Relaxed surfaces of Hg2TeS (R3m)

Miller indices refer to the conventional cell with roughly a = 4.5 Å, c = 22.0 Å. A slab's termination, or an adsorbate's site, needn't be the most stable one. Unless it was free, the lattice is the bulk crystal's, which may come from another functional.

A (11-20) slab with Hg2 beyond the crystal's formula (22 Hg, 10 S and 10 Te atoms), relaxed in r2SCAN+rVV10:
42
Lattice="7.6052 0 0 -2.5351 14.4066 0 0 0 27.4326" pbc="T T F"
Hg 1.616 9.634 8.105
Te 1.299 6.061 8.896
Te 3.849 13.281 8.879
S 3.582 2.631 9.447
S -1.525 9.812 9.442
Hg 4.17 0.258 9.643
Hg -0.931 7.432 9.66
Hg 3.72 10.752 9.985
Hg 1.281 3.572 10.103
Hg 2.373 7.078 11.298
Hg 4.913 14.221 11.305
Te 4.983 6.07 11.423
Te -0.065 13.267 11.395
Hg -0.221 10.454 11.537
Hg 4.848 3.251 11.567
S -0.255 2.403 11.666
S 2.286 9.629 11.71
S 3.61 2.474 13.716
Hg 1.122 3.285 13.716
Te 1.194 6.097 13.716
Hg 6.162 7.111 13.716
S -1.429 9.682 13.716
Hg 3.733 10.507 13.716
Te 3.709 13.314 13.716
Hg 1.047 14.308 13.716
S 2.286 9.629 15.723
S -0.255 2.403 15.766
Hg 4.848 3.251 15.866
Hg -0.221 10.454 15.895
Te 4.983 6.07 16.01
Te -0.065 13.267 16.038
Hg 2.373 7.078 16.135
Hg 4.913 14.221 16.128
Hg 1.281 3.572 17.329
Hg 3.72 10.752 17.448
Hg 4.17 0.258 17.79
Hg -0.931 7.432 17.773
S 3.582 2.631 17.985
S -1.525 9.812 17.991
Te 1.299 6.061 18.536
Te 3.849 13.281 18.554
Hg 1.616 9.634 19.328

A (11-20) slab (8 Hg, 4 S and 4 Te atoms), relaxed in RPBE with the first 8 atoms held:
16
Lattice="7.8754 0 0 2.6251 7.4289 0 0 0 21.0803" pbc="T T F"
S 3.938 2.597 9.403
Hg 1.313 3.387 9.403
Te 9.188 6.281 9.403
Hg 6.563 7.427 9.403
S 7.875 2.597 11.677
Hg 5.25 3.387 11.677
Te 5.25 6.281 11.677
Hg 2.625 7.427 11.677
Te 5.483 6.38 6.821
S 7.885 2.621 7.298
Hg 0.463 0.139 7.567
Hg 5.601 3.751 7.78
Hg 1.664 3.751 13.3
Hg 4.401 0.139 13.513
S 3.947 2.621 13.782
Te 9.421 6.38 14.259

A (11-20) slab (8 Hg, 4 S and 4 Te atoms), relaxed in RPBE with the first 8 atoms held:
16
Lattice="7.8754 0 0 2.6251 7.4289 0 0 0 21.0803" pbc="T T F"
Te 5.483 6.38 5.571
S 7.885 2.621 6.048
Hg 0.463 0.139 6.317
Hg 5.601 3.751 6.53
S 3.938 2.597 8.153
Hg 1.313 3.387 8.153
Te 9.188 6.281 8.153
Hg 6.563 7.427 8.153
S 7.806 2.515 10.382
Te 5.237 6.283 10.441
Hg 5.224 3.384 10.521
Hg 10.385 7.272 10.645
Hg 1.528 3.639 12.025
Hg 4.328 0.137 12.323
S 3.873 2.62 12.586
Te 9.298 6.257 13.115

A (11-20) slab (8 Hg, 4 S and 4 Te atoms), relaxed in RPBE with the first 8 atoms held:
16
Lattice="7.8754 0 0 2.6251 7.4289 0 0 0 21.0803" pbc="T T F"
Te 5.483 6.38 5.571
S 7.885 2.621 6.048
Hg 0.463 0.139 6.317
Hg 5.601 3.751 6.53
S 3.938 2.597 8.153
Hg 1.313 3.387 8.153
Te 9.188 6.281 8.153
Hg 6.563 7.427 8.153
S 7.715 2.507 10.297
Hg 4.892 3.565 10.475
Hg 2.728 7.268 10.545
Te 5.422 6.362 10.574
Hg 8.834 3.933 11.909
Hg 4.671 0.493 12.589
S 3.716 2.718 12.552
Te 9.429 6.284 13.146

A (11-20) slab (20 Hg, 10 S and 10 Te atoms), relaxed in r2SCAN+rVV10:
40
Lattice="7.6052 0 0 2.5351 7.2033 0 0 0 34.0188" pbc="T T F"
Te 5.443 6.345 6.733
Hg 0.978 0.826 7.368
S 6.853 2.367 7.774
Hg 4.475 4.393 8.271
Hg 4.832 0.74 8.94
Te 9.055 5.836 9.023
S 3.464 2.65 9.616
Hg 7.914 3.5 9.874
Te 5.369 5.934 11.13
Hg 2.731 6.867 11.329
S 7.272 2.155 11.85
Hg 4.688 3.506 12.134
Hg 6.552 6.975 13.422
Te 9.064 5.822 13.66
Hg 1.104 3.04 13.753
S 3.65 2.233 13.95
Te 5.22 5.82 15.714
S 7.549 2.182 15.941
Hg 2.626 6.814 16.032
Hg 5.099 3.057 16.111
Hg 1.296 3.057 17.908
Hg 6.428 6.814 17.987
S 3.746 2.182 18.078
Te 9.022 5.82 18.304
S 7.452 2.233 20.069
Hg 4.906 3.04 20.266
Te 5.262 5.822 20.359
Hg 2.749 6.975 20.597
Hg 8.491 3.506 21.885
S 3.469 2.155 22.169
Hg 6.534 6.867 22.69
Te 9.171 5.934 22.889
Hg 4.111 3.5 24.145
S 7.266 2.65 24.403
Te 5.253 5.836 24.996
Hg 1.03 0.74 25.079
Hg 8.278 4.393 25.748
S 3.05 2.367 26.245
Hg 4.781 0.826 26.651
Te 9.245 6.345 27.286

A (01-18) slab (14 Hg, 7 S and 7 Te atoms), relaxed in r2SCAN+rVV10 with the first 12 atoms held:
28
Lattice="4.3909 0 0 0 12.4383 0 0 0 27.7603" pbc="T T F"
Hg 0 12.298 11.534
Te 2.195 4.591 11.628
S 2.195 10.848 11.681
Hg 0 6.283 11.822
Hg 2.195 9.198 13.736
Te 0 1.491 13.83
S 0 7.748 13.884
Hg 2.195 3.183 14.024
Hg 0 6.098 15.939
Te 2.195 10.829 16.032
S 2.195 4.648 16.086
Hg 0 0.083 16.226
Te 2.195 10.896 6.882
S 2.195 4.409 7.282
Hg 0 12.234 7.803
Hg 0 5.519 7.893
Hg 2.195 2.928 9.327
Hg 2.195 9.612 9.37
Te 0 7.822 9.462
S 0 1.534 9.565
S 0 1.755 18.107
Hg 2.195 3.21 18.247
Te 0 7.669 18.331
Hg 2.195 9.433 18.511
Hg 0 12.213 19.695
Hg 0 5.557 20.067
S 2.195 11.186 20.343
Te 2.195 4.101 20.882

A (10-14) slab (20 Hg, 10 S and 10 Te atoms), relaxed in r2SCAN+rVV10 with the first 20 atoms held:
40
Lattice="8.7817 0 0 0 8.8087 0 0 0 29.8078" pbc="T T F"
Te 0 1.997 11.931
Te 4.391 1.997 11.931
S 0 6.455 11.893
S 4.391 6.455 11.893
Hg 0 4.387 13.349
Hg 4.391 4.387 13.349
Hg 0 8.503 13.552
Hg 4.391 8.503 13.552
Te 2.195 4.186 15.041
Te 6.586 4.186 15.041
S 2.195 8.644 15.003
S 6.586 8.644 15.003
Hg 2.195 6.576 16.459
Hg 6.586 6.576 16.459
Hg 2.195 1.883 16.662
Hg 6.586 1.883 16.662
S 0 2.024 18.112
S 4.391 2.024 18.112
Te 0 6.374 18.15
Te 4.391 6.374 18.15
Hg 8.781 2.594 6.994
Hg 0 8.58 8.218
Te 2.612 8.494 8.531
Te 6.17 8.491 8.527
Hg 4.391 4.324 8.863
S 2.06 4.296 8.971
S 6.722 4.293 8.971
Hg 6.604 1.949 10.188
Hg 2.177 1.954 10.187
Hg 2.161 6.487 10.476
Hg 6.621 6.486 10.474
Hg 0.002 4.046 19.695
Hg 4.386 4.047 19.698
Hg 0.059 8.744 19.711
Hg 4.333 8.744 19.713
S 2.195 3.364 21.007
S 6.585 4.359 21.101
Te 2.196 0.954 21.358
Hg 6.586 2.051 21.509
Te 6.586 8.263 21.476

A (1 0 -1 16) slab (18 Hg, 9 S and 9 Te atoms), relaxed in r2SCAN+rVV10 with the first 12 atoms held:
36
Lattice="4.3909 0 0 0 21.5217 0 0 0 24.7739" pbc="T T F"
Hg 2.195 10.754 10.948
S 2.195 18.767 11.11
Te 2.195 7.984 11.172
Hg 2.195 21.397 11.28
Hg 0 14.337 12.221
S 0 0.828 12.383
Te 0 11.567 12.445
Hg 0 3.458 12.553
Hg 2.195 17.92 13.494
S 2.195 4.412 13.656
Te 2.195 15.15 13.718
Hg 2.195 7.041 13.826
Te 4.081 18.337 7.117
S 3.972 8.51 7.386
Hg 1.733 20.01 7.605
Hg 1.173 10.137 7.861
Te 2.994 0.667 8.618
S 2.615 11.917 8.581
Hg 1.42 2.778 9.147
Hg 1.251 13.784 9.15
Hg 0.073 7.314 9.503
Hg 0.128 17.961 9.836
Te 3.909 4.483 9.909
S 3.991 15.293 9.875
S 4.379 8.143 14.769
Hg 0.106 0.636 14.881
Te 4.385 18.959 14.963
Hg 0.035 11.03 15.233
Hg 2.199 3.556 16.177
S 2.228 11.303 16.379
Hg 2.191 13.83 16.356
Hg 0 16.732 16.359
Te 2.289 0.788 16.495
Hg 0.002 6.552 16.494
S 4.39 14.682 17.503
Te 0.015 4.387 17.88

A (11-26) slab (28 Hg, 14 S and 14 Te atoms), relaxed in r2SCAN+rVV10 with the first 20 atoms held:
56
Lattice="8.8087 0 0 -4.3774 14.5669 0 0 0 27.3823" pbc="T T F"
Te 2.051 7.234 12.161
S 6.509 7.25 12.196
Te -0.138 14.517 12.161
S 4.321 14.534 12.196
Hg -0.252 2.571 12.57
Hg -2.44 9.855 12.57
Hg 4.441 2.658 12.754
Hg 2.252 9.941 12.754
Te 2.051 3.263 14.036
Te -0.138 10.547 14.036
S 6.509 3.28 14.07
S 4.321 10.563 14.07
Hg 6.368 5.884 14.445
Hg 4.18 13.168 14.445
Hg 2.252 5.971 14.628
Hg 0.064 13.254 14.628
Te -0.138 6.576 15.91
S 4.321 6.592 15.945
Te -2.326 13.86 15.91
S 2.132 13.876 15.945
Te 6.181 0.302 8.031
Hg -0.026 0.224 8.107
Te 5.398 7.572 8.108
S 2.272 0.401 8.523
S -1.024 7.634 8.464
Hg 4.48 9.879 9.309
Hg 6.507 2.682 9.358
Hg 1.983 2.665 9.605
Hg -0.314 9.83 9.579
Te 2.14 11.077 10.104
S -0.208 3.786 10.248
Te 4.283 4.039 10.245
S -2.379 11.182 10.339
Hg -0.325 6.408 10.774
Hg 4.424 6.92 10.753
Hg 2.234 13.843 10.848
Hg -2.472 13.668 10.879
Hg 6.512 1.861 16.2
Hg 4.599 9.392 16.278
Hg -0.491 9.263 16.453
Hg 2.011 2.068 16.556
S 2.076 10.092 17.173
S 4.345 2.698 17.554
Te -0.267 3.083 17.832
Hg 4.99 5.739 18.105
Te -2.446 9.563 18.35
Hg -2.365 12.357 18.287
Hg 2.101 12.388 18.329
Hg 2.11 8.209 18.569
Hg 4.349 0.644 18.669
Hg 8.515 0.791 19.13
S -0.094 13.055 19.535
Hg -0.238 5.895 19.736
S 2.139 6.202 19.725
Te 4.228 12.911 20.079
Te 6.069 5.526 20.488

A (11-26) slab (40 Hg, 20 S and 20 Te atoms), relaxed in r2SCAN+rVV10 with the first 20 atoms held:
80
Lattice="8.8087 0 0 -4.3774 14.5669 0 0 0 33.0061" pbc="T T F"
Hg 6.368 5.884 14.445
Hg 4.18 13.168 14.445
Hg 2.252 5.971 14.628
Hg 0.064 13.254 14.628
Te -0.138 6.576 15.91
S 4.321 6.592 15.945
Te -2.326 13.86 15.91
S 2.132 13.876 15.945
Hg 6.368 1.914 16.32
Hg 4.18 9.197 16.32
Hg 2.252 2 16.503
Hg 0.064 9.284 16.503
Te -0.138 2.606 17.785
S 4.321 2.622 17.82
Te -2.326 9.889 17.785
S 2.132 9.905 17.82
Hg 4.18 5.227 18.194
Hg 1.991 12.51 18.194
Hg 0.064 5.313 18.378
Hg -2.125 12.597 18.378
Te 6.302 0.34 7.918
Hg 0.089 0.224 8.126
Te 5.73 7.582 8.053
S -0.769 7.791 8.634
S 2.342 0.478 8.689
Hg 4.632 9.83 9.252
Hg 6.629 2.652 9.351
Hg 1.82 2.72 9.73
Hg -0.419 10.105 9.804
Te 2.204 11.027 9.875
Te 4.294 4.015 10.01
S -0.275 3.833 10.459
Hg 4.632 6.807 10.589
S -2.497 11.248 10.585
Hg 2.253 13.723 10.656
Hg -0.302 6.543 10.963
Hg -2.388 13.79 11.125
Te 2.23 7.134 11.986
Te 4.437 0 12.144
S 4.194 14.517 12.177
S 6.459 7.308 12.314
Hg 4.447 2.8 12.535
Hg 2.279 9.895 12.495
Hg -0.343 2.463 12.854
Hg -2.485 9.888 12.913
Te 2.099 3.245 13.99
Te -0.004 10.537 13.988
S 6.404 3.307 14.097
S 4.175 10.57 14.086
Te 6.452 6.03 19.635
S 2.16 6.093 19.556
Te 4.289 13.237 19.644
S -0.027 13.271 19.589
Hg 4.455 1.324 20.027
Hg 1.953 8.71 20.086
Hg -0.133 1.408 20.357
Hg -2.206 8.791 20.402
S 2.19 2.166 21.256
S -0.03 9.311 21.608
Te 4.188 9.225 21.732
Hg 2.431 4.956 21.767
Hg -0.027 11.935 21.787
Te 6.42 1.71 21.933
Hg 6.085 4.501 21.861
Hg 4.237 12.06 22.157
S -0.103 5.45 22.694
S -2.216 12.637 23.136
Hg 2.791 1.402 23.454
Te 1.971 12.945 23.571
Te 4.176 4.883 23.857
Hg -0.058 7.663 23.944
Hg 4.33 7.645 24.098
Hg -0.161 3.657 24.203
Hg -2.182 10.573 24.227
Hg 1.94 10.602 24.778
S -2.213 8.444 25.174
Hg 6.169 1.423 25.426
S -0.268 1.746 25.507
Te 2.018 8.167 25.768
Te 3.616 0.948 25.904

A (11-29) slab (44 Hg, 22 S and 22 Te atoms), relaxed in r2SCAN+rVV10 with the first 20 atoms held:
88
Lattice="9.8424 0 0 1.9588 15.0837 0 0 0 32.0827" pbc="T T F"
Hg 5.002 1.907 14.379
Hg 5.982 9.449 14.379
S 8.812 5.246 14.466
S 9.792 12.788 14.466
Hg 8.686 0.15 14.952
Hg 9.666 7.692 14.952
Te 2.863 3.463 15.231
Te 3.843 11.005 15.231
Hg 4.023 5.868 15.999
Hg 5.002 13.41 15.999
S 6.853 1.666 16.086
S 7.833 9.208 16.086
Hg 7.707 4.112 16.572
Hg 8.686 11.654 16.572
Te 1.884 7.424 16.851
Te 2.863 14.966 16.851
Hg 2.064 2.288 17.62
Hg 3.043 9.83 17.62
S 5.874 5.628 17.706
S 6.853 13.17 17.706
Te 3.264 13.223 7.328
Te 9.041 2.709 8.198
S 3.698 5.093 8.212
Te 9.803 10.109 8.174
Hg 0.968 0.636 8.365
S 5.284 12.468 8.4
Hg 5.616 6.218 9.028
Hg 2.219 9.043 8.967
Hg 11.186 12.26 9.315
Hg 6.343 14.522 9.546
Hg 0.635 4.251 9.807
Te 8.117 6.488 9.949
Te 9.019 14.176 9.947
S 2.794 1.211 10.026
S 4.218 8.638 10.087
Hg 4.039 3.708 10.2
Hg 7.967 1.686 10.635
Hg 8.685 9.15 10.622
Hg 4.619 11.215 10.763
S 2.645 12.579 11.452
S 1.96 5.027 11.602
Te 5.993 3.083 11.982
Te 6.998 10.749 12.058
Hg 2.797 7.65 12.209
Hg 1.749 0.04 12.277
Hg 7.323 5.588 12.459
Hg 8.404 13.208 12.451
S 10.515 8.869 12.689
S 9.55 1.376 12.751
Hg 0.739 3.66 13.451
Hg 1.682 11.097 13.466
Te 5.05 6.935 13.592
Te 6.011 14.463 13.571
Hg 5.826 0.528 18.192
Hg 7.02 7.977 18.244
Te 9.786 3.898 18.415
Te 10.735 11.437 18.418
S 5.087 9.649 19.084
S 3.985 2.07 19.243
Hg 11.655 13.969 19.321
Hg 0.999 6.391 19.382
Hg 4.881 4.491 19.87
Hg 6.014 12.105 19.924
Te 7.53 0.204 20.35
Te 8.618 7.605 20.448
Hg 9.52 10.28 20.608
S 3.959 13.588 20.61
Hg 8.782 2.737 20.73
S 2.994 5.937 20.838
Hg 4.13 8.127 20.768
Hg 2.958 0.848 21.288
S 2.267 10.109 21.729
Te 6.928 4.57 21.828
Te 7.459 11.351 22.125
S 1.033 2.387 22.261
Hg 3.132 12.403 22.76
Hg 5.632 2.527 22.907
Hg 8.473 13.844 22.884
Hg 10.221 5.766 23.046
Hg 9.816 0.511 23.176
Te 5.273 7.477 23.502
Hg 10.941 9.366 23.607
Te 4.356 0.356 23.716
S 10.751 13.644 23.926
Hg 7.758 8.093 24.199
Hg 4.826 9.948 24.401
Te 4.435 12.415 25.162
S 9.665 8.734 25.431

A (1 1 -2 12) slab (32 Hg, 16 S and 16 Te atoms), relaxed in r2SCAN+rVV10 with the first 24 atoms held:
64
Lattice="12.4383 0 0 6.2001 13.8894 0 0 0 25.4499" pbc="T T F"
Hg 9.383 6.916 10.795
Hg 12.483 13.861 10.795
Te 4.591 2.115 11.307
Te 7.691 9.06 11.307
S 10.848 2.098 11.358
S 13.948 9.043 11.358
Hg 12.298 4.227 11.915
Hg 15.398 11.171 11.915
Hg 6.283 4.136 12.187
Hg 9.383 11.08 12.187
Te 4.591 6.279 12.699
Te 7.691 13.224 12.699
S 10.848 6.262 12.751
S 13.948 13.207 12.751
Hg 9.198 1.446 13.307
Hg 12.298 8.391 13.307
Hg 3.183 1.355 13.58
Hg 6.283 8.3 13.58
S 7.748 3.482 14.143
Te 13.929 3.499 14.092
S 10.848 10.426 14.143
Te 17.029 10.444 14.092
Hg 9.198 5.611 14.699
Hg 12.298 12.555 14.699
Te 14.652 9.966 6.798
S 4.769 3.339 7.315
Hg 14.777 12.331 7.953
Te 7.469 0.83 8.283
Hg 4.926 5.453 8.332
Te 10.654 7.7 8.292
Hg 2.941 2.37 8.442
S 1.216 0.657 8.571
S 4.214 7.716 8.604
Hg 12.985 9.255 8.785
Hg 12.412 5.913 8.934
Hg 9.161 13.047 9.144
Hg 8.956 2.51 9.794
Te 7.673 4.951 9.842
Hg 5.395 9.564 9.78
S 16.834 11.877 9.89
S 14.077 4.676 10.029
Te 11.119 11.5 9.972
Hg 15.258 6.965 10.664
Hg 18.278 13.809 10.701
Hg 2.965 5.738 14.904
Hg 6.138 12.629 14.954
S 4.653 0.593 15.53
Te 11.016 1.169 15.479
S 7.978 7.798 15.454
Hg 5.641 2.822 15.563
Hg 14.859 9.94 15.738
Te 13.512 7.558 15.774
Hg 6.336 6.318 16.255
Hg 9.727 10.555 16.43
Hg 15.312 13.564 16.528
S 4.684 4.775 16.786
Hg 12.837 3.571 16.873
S 7.658 11.999 16.893
Te 10.363 4.688 17.144
Hg 2.043 0.37 17.283
Te 13.478 11.826 17.263
Hg 10.832 7.236 17.804
S 2.306 2.578 17.977
Te 10.734 9.669 18.775

A (11-20) slab with H added as an adsorbate (1 H, 8 Hg, 4 S and 4 Te atoms), relaxed in RPBE with the first 8 atoms held:
17
Lattice="7.8754 0 0 2.6251 7.4289 0 0 0 21.0803" pbc="T T F"
Te 5.483 6.38 5.571
S 7.885 2.621 6.048
Hg 0.463 0.139 6.317
Hg 5.601 3.751 6.53
S 3.938 2.597 8.153
Hg 1.313 3.387 8.153
Te 9.188 6.281 8.153
Hg 6.563 7.427 8.153
Hg 5.328 3.417 10.266
S 7.873 2.525 10.482
Te 5.28 6.312 10.544
Hg 10.397 7.218 10.637
Hg 8.842 4.036 12.122
Hg 4.407 0.001 12.433
S 3.78 2.527 12.505
Te 9.41 6.357 13.395
H 4.612 2.982 13.475

A (11-20) slab with H added as an adsorbate (1 H, 8 Hg, 4 S and 4 Te atoms), relaxed in RPBE with the first 8 atoms held:
17
Lattice="7.8754 0 0 2.6251 7.4289 0 0 0 21.0803" pbc="T T F"
Te 5.483 6.38 5.571
S 7.885 2.621 6.048
Hg 0.463 0.139 6.317
Hg 5.601 3.751 6.53
S 3.938 2.597 8.153
Hg 1.313 3.387 8.153
Te 9.188 6.281 8.153
Hg 6.563 7.427 8.153
S 7.656 2.42 10.175
Te 5.187 6.23 10.431
Hg 4.94 3.287 10.499
Hg 10.293 7.119 10.709
H 8.193 2.91 11.317
Hg 6.824 7.301 12.43
S 4.42 2.524 12.886
Hg 2.948 4.423 13.372
Te 9.467 6.815 13.435
